Relaxed structures: amorphous Hf42Zr30La28 oxide

A learned potential made each cell by melting and quenching, and DFT then relaxed it at 0 K.

A cell of the glass, with its volume free (Hf15La10O67Zr11), relaxed in r2SCAN+rVV10:
103
Lattice="11.1851 0 0 0 11.1851 0 0 0 11.1851" pbc="T T T"
La 4.207 2.616 0.18
La 2.356 6.039 0.261
Zr 7.948 9.674 0.254
O 9.013 0.418 0.434
O 2.824 8.354 0.42
Hf 9.8 4.348 0.545
O 4.681 6.453 0.542
O 5.924 10.265 0.518
O 6.873 7.923 0.645
Hf 4.833 8.519 0.921
O 1.532 1.816 1.099
O 9.574 8.731 1.282
O 3.497 4.358 1.397
O 0.491 7.343 1.488
O 10.064 2.395 1.654
O 0.669 4.424 1.674
O 11.173 11.114 1.954
Zr 2.6 0.247 2.051
O 9.551 5.316 2.345
O 4.288 10.028 2.349
O 7.741 10.262 2.253
Zr 5.965 0.087 2.448
O 4.351 1.438 2.434
Hf 9.248 0.539 2.556
O 6.398 4.985 2.596
Zr 4.477 5.599 2.613
Hf 11.165 9.109 2.715
Hf 0.477 2.728 2.834
La 7.777 7.112 2.769
O 5.019 7.596 2.805
O 1.884 9.707 2.786
Hf 0.217 5.908 2.965
O 7.532 1.36 3.353
O 2.439 6.257 3.408
O 1.897 1.525 3.686
O 10.089 7.413 3.787
O 9.833 10.204 3.936
O 10.24 1.635 4.084
O 0.508 4.323 4.312
O 4.416 4.26 4.286
La 3.487 8.78 4.36
O 5.575 10.902 4.489
O 8.365 3.754 4.659
Zr 6.474 4.351 4.657
O 6.639 6.32 4.779
O 7.596 8.72 4.78
O 0.616 8.861 4.835
La 4.043 1.55 4.991
La 0.578 0.205 5.337
Zr 8.232 1.785 5.311
Hf 9.464 8.673 5.362
O 2.829 10.836 5.423
La 2.613 5.121 5.566
O 6.275 2.435 5.743
La 9.947 4.739 6.029
Hf 6.424 10.064 6.135
O 3.092 7.279 6.288
O 5.347 8.319 6.325
O 8.086 0.051 6.425
O 9.046 6.872 6.362
O 9.667 2.35 6.612
Hf 6.972 7.011 6.646
O 6.646 4.861 6.849
O 0.766 5.908 6.804
O 1.181 2.034 6.934
O 3.805 3.171 6.901
O 10.365 9.783 6.931
La 1.062 8.266 7.095
O 7.727 8.848 7.335
O 5.454 10.773 7.7
Zr 5.772 3.288 7.852
Zr 4.182 7.866 8.128
Zr 10.715 2.279 8.323
O 10.506 4.295 8.255
O 2.637 9.431 8.274
Hf 8.871 10.172 8.3
Hf 2.587 2.316 8.353
O 7.348 2.318 8.536
O 5.947 6.885 8.464
Hf 0.84 5.517 8.795
O 2.791 6.597 8.935
O 9.669 0.7 9.046
O 4.282 1.545 9.095
O 0.324 7.52 9.235
O 2.087 3.967 9.28
O 1.158 1.316 9.454
O 5.258 4.078 9.59
O 7.384 10.806 9.645
Hf 5.362 11.041 9.717
O 9.156 8.884 9.86
O 4.632 9.086 9.869
Zr 2.334 9.72 10.24
Hf 8.038 1.858 10.329
O 10.17 2.69 10.36
La 6.623 5.767 10.519
O 0.039 5.501 10.671
O 0.488 10.144 10.752
Hf 10.349 7.537 10.923
O 6.193 1.461 11.136
O 8.893 6.198 11.081
O 3.336 0.039 11.176
Zr 11.134 0.926 11.178
O 7.938 3.706 11.162

A cell of the glass, with its volume free (Hf15La10O67Zr11), relaxed in r2SCAN+rVV10:
103
Lattice="11.2651 0 0 0 11.2651 0 0 0 11.2651" pbc="T T T"
La 4.981 4.139 0.244
Zr 1.468 5.673 0.336
O 1.376 1.032 0.406
O 3.561 6.044 0.679
Hf 5.583 0.884 0.797
O 3.755 1.511 0.774
Hf 3.678 8.063 0.825
O 0.065 9.734 0.959
O 2.141 3.937 1.147
O 10.939 5.594 1.089
O 1.628 7.543 1.295
O 3.242 10.072 1.581
O 6.409 2.467 1.701
O 8.242 6.386 1.704
La 10.216 7.695 1.888
Hf 2.142 2.146 2.038
O 11.085 2.391 1.981
La 9.27 4.15 1.978
O 5.925 10.832 2.348
Zr 1.368 9.758 2.428
O 4.923 7.92 2.46
O 5.567 4.973 2.606
O 1.262 0.405 3.079
O 3.946 2.454 3.141
O 9.006 0.792 3.225
La 3.653 5.919 3.355
O 8.516 9.092 3.434
Hf 5.93 3.169 3.512
La 7.009 7.047 3.549
O 2.713 8.502 3.516
Hf 4.412 9.743 3.524
Zr 7.472 10.912 3.798
Hf 10.813 1.316 3.856
O 7.813 3.834 4.006
O 10.476 4.818 4.048
O 0.288 8.654 3.978
O 1.714 2.961 4.064
O 3.759 0.14 4.548
O 6.421 1.4 4.474
O 6.062 9.293 4.565
O 1.813 6.064 4.8
Hf 3.351 2.19 5.147
O 4.816 3.641 5.249
O 8.559 6.388 5.23
O 5.103 6.571 5.21
Hf 0.759 4.353 5.25
O 10.757 11.179 5.265
O 10.694 2.644 5.358
Zr 1.772 8.065 5.356
La 9.737 9.138 5.478
Zr 9.044 4.183 5.561
O 3.685 9 5.593
O 7.873 11.078 5.909
O 2.044 1.066 6.384
Zr 5.466 8.223 6.407
Hf 6.848 1.594 6.451
O 7.607 8.584 6.603
Hf 3.401 10.822 6.561
O 2.323 3.715 6.71
O 1.48 9.673 6.731
O 4.604 1.284 6.801
O 8.575 2.481 6.785
O 10.816 4.835 6.863
O 7.627 4.804 6.987
O 10.123 7.584 7.133
Zr 8.221 6.697 7.24
La 11.201 0.712 7.347
La 5.018 4.973 7.259
O 1.509 7.138 7.288
O 5.496 10.025 7.379
O 6.076 3.025 7.823
O 6.23 6.917 7.879
Hf 7.677 10.23 7.895
O 3.885 7.991 8.09
O 6.884 0.743 8.338
Zr 11.135 6.335 8.33
O 9.668 10.209 8.258
O 3.293 10.504 8.54
Hf 1.959 8.761 8.555
Zr 2.019 3.371 8.689
Hf 4.951 1.708 8.892
O 9.152 5.986 9.01
O 0.263 2.382 9.213
La 8.066 3.521 9.154
O 3.978 3.786 9.187
O 2.901 1.587 9.321
Zr 4.962 9.237 9.347
O 7.057 9.193 9.443
O 0.973 10.55 9.484
O 1.274 5.108 9.594
O 0.387 7.933 9.606
O 6.671 4.947 10.303
Hf 10.485 9.732 10.27
O 2.983 9.063 10.432
O 4.879 11.126 10.356
O 6.077 2.176 10.477
Hf 2.684 11.241 10.538
O 9.731 0.287 10.697
La 7.488 7.088 10.685
O 5.294 7.965 10.918
Zr 10.799 1.829 11.126
O 9.362 3.216 11.114
O 9.326 8.381 11.147

A cell of the glass, with its volume free (Hf15La10O67Zr11), relaxed in r2SCAN+rVV10:
103
Lattice="11.2667 0 0 0 11.2667 0 0 0 11.2667" pbc="T T T"
O 10.484 4.104 0.063
O 6.62 5.395 0.112
O 9.15 6.781 0.189
Hf 8.603 4.8 0.306
O 10.345 9.249 0.446
La 1.153 11.044 0.481
O 6.094 0.124 0.556
O 3.625 1.003 0.834
La 5.762 2.85 0.757
O 7.153 8.737 0.849
La 0.035 7.199 1.097
O 2.019 8.855 1.126
O 1.578 4.889 1.266
Hf 0.335 3.101 1.439
O 10.333 1.356 1.466
Zr 6.386 10.128 2.116
O 8.355 4.819 2.228
La 6.346 6.51 2.379
O 3.997 7.201 2.383
Hf 2.861 5.515 2.629
O 1.886 2.472 2.655
O 4.63 4.504 2.656
Hf 3.434 1.045 2.75
O 5.372 1.842 2.968
O 4.464 10.403 2.962
O 1.479 7.053 3.081
Zr 2.783 8.808 3.127
O 1.941 10.841 3.143
O 7.79 11.085 3.073
Zr 9.499 0.926 3.241
O 10.773 3.725 3.184
O 6.673 8.517 3.485
O 9.94 6.531 3.902
O 10.182 10.335 3.89
Hf 9.123 4.588 4.15
O 11.249 1.368 4.313
O 8.641 2.483 4.274
Hf 5.057 3.347 4.294
O 6.851 4.881 4.313
O 2.069 4.973 4.4
Hf 1.122 3.121 4.522
O 3.396 2.233 4.636
O 1.094 8.758 4.804
Hf 0.628 10.812 4.841
Hf 0.447 6.572 4.874
La 8.377 9.143 4.884
O 3.762 8.752 4.987
O 11.002 4.639 5.437
O 4.56 4.843 5.648
La 4.767 10.872 5.592
O 8.043 0.164 5.924
O 6.085 2.737 6.022
O 2.431 10.848 6.024
O 8.515 4.298 6.244
Zr 8.089 2.133 6.282
O 7.509 6.981 6.293
O 1.047 2.596 6.42
Zr 6.531 5.197 6.352
O 1.976 6.823 6.481
O 10.68 7.3 6.542
Hf 2.405 8.824 6.501
O 6.362 9.569 6.668
O 0.009 10.868 6.772
Zr 3.242 5.284 7.155
O 8.978 9.271 7.219
Zr 10.794 3.789 7.382
O 5.171 6.409 7.511
O 4.317 0.741 7.624
O 9.555 2.175 7.636
Zr 8.929 7.134 7.705
O 1.232 4.952 7.88
O 3.85 8.925 7.861
Hf 7.57 10.733 7.919
La 1.862 1.082 7.978
Hf 5.269 2.453 8.02
O 3.452 3.415 8.013
O 7.103 1.411 8.069
Zr 5.713 8.272 8.155
O 6.261 4.309 8.342
O 1.221 8.75 8.273
O 10.019 5.507 8.404
Hf 0.493 6.77 8.359
Hf 10.677 9.875 8.38
O 0.348 2.808 8.956
O 3.278 5.989 9.051
O 7.554 7.718 9.088
O 10.191 8.024 9.172
O 6.053 10.185 9.206
O 8.923 10.562 9.461
O 0.24 11.263 9.547
Zr 5.295 5.568 9.788
O 5.094 1.992 9.952
La 9.812 1.776 10.086
La 1.965 4.204 10.146
O 5.092 7.584 10.08
O 2.963 10.593 10.123
La 2.912 8.242 10.181
Hf 4.792 0.097 10.333
O 1.051 6.655 10.299
Zr 8.661 8.645 10.796
O 4.21 4.389 10.947
O 7.951 2.947 11.082
O 1.185 2.079 11.237

A cell of the glass, with its volume free (Hf15La10O67Zr11), relaxed in r2SCAN+rVV10:
103
Lattice="11.0997 0 0 0 11.0997 0 0 0 11.0997" pbc="T T T"
O 1.178 2.517 0.025
Hf 9.576 5.373 0.071
O 7.562 6.096 0.08
O 10.112 1.205 0.322
O 3.601 3.371 0.271
La 0.589 7.977 0.504
Zr 9.078 10.49 0.603
La 7.576 2.404 0.653
Hf 1.75 4.409 0.737
O 2.859 8.728 1.106
O 2.77 0.751 1.302
Zr 0.693 1.16 1.495
O 5.931 3.858 1.521
O 11.091 5.204 1.505
Hf 3.82 7.003 1.473
O 9.468 7.135 1.545
Zr 7.34 7.715 1.471
O 0.023 10.14 1.762
O 5.609 0.553 2.017
O 8.69 4.274 2.057
O 5.648 6.367 2.143
O 2.833 5.394 2.34
O 8.32 0.989 2.366
O 1.736 3.024 2.371
O 8.474 9.498 2.417
O 5.81 8.945 2.481
La 4.281 2.444 2.623
La 3.484 10.167 2.887
O 0.742 7.326 2.97
Hf 6.828 4.808 3.094
Hf 9.883 5.847 3.122
O 10.847 1.606 3.246
Zr 6.883 10.787 3.303
O 7.642 6.745 3.413
Zr 10.634 9.031 3.47
O 3.652 7.546 3.621
Zr 8.897 2.399 3.839
O 6.77 2.937 3.918
O 2.645 1.167 4.04
Hf 2.066 6.12 4.114
Zr 5.727 7.522 4.111
Hf 1.208 2.892 4.293
O 0.29 4.908 4.275
O 5.213 0.829 4.509
O 8.787 4.583 4.512
O 9.898 7.332 4.528
O 1.167 9.673 4.519
O 5.509 5.381 4.575
O 2.65 4.267 4.939
O 6.464 9.376 4.869
O 8.047 1.009 5.001
O 9.611 9.841 4.999
O 10.412 2.681 5.321
O 3.818 9.85 5.318
Hf 3.459 0.755 5.891
Hf 6.352 1.89 5.852
La 10.902 0.394 5.957
O 1.873 6.947 5.959
O 1.723 2.006 6.127
Hf 10.117 4.608 6.116
O 5.637 7.308 6.211
Zr 2.277 8.909 6.25
Zr 9.461 8.234 6.271
O 4.356 2.589 6.352
O 6.757 3.821 6.501
Zr 5.45 5.366 6.655
Hf 5.662 9.319 6.795
O 5.323 0.271 7.037
Hf 2.673 3.615 7.054
O 9.768 6.36 7.097
O 7.769 8.688 7.136
O 1.986 10.748 7.127
O 0.799 4.433 7.157
O 0.067 8.886 7.22
O 9.393 3.573 7.615
O 3.851 8.668 7.605
O 7.376 1.634 7.681
O 3.828 5.11 7.782
O 10.514 0.534 8.16
Zr 7.563 3.576 8.404
La 0.753 6.43 8.447
O 6.581 5.468 8.48
O 2.444 2.602 8.753
O 6.109 9.612 8.82
Hf 0.517 10.138 8.92
Hf 6.314 0.546 9.051
La 10.923 2.597 9.237
La 7.699 7.622 9.256
O 1.6 8.413 9.459
O 6.201 2.765 9.742
O 9.957 6.878 9.912
La 3.866 9.205 9.903
O 1.743 0.068 10.047
O 4.55 0.458 9.961
O 8.823 3.744 10.172
O 0.386 4.794 10.168
O 10.326 9.601 10.345
Hf 3.004 1.625 10.431
O 7.685 0.417 10.493
La 5.162 4.979 10.502
O 5.08 7.414 10.921
O 2.729 6.075 11.04
O 7.77 8.955 11.08
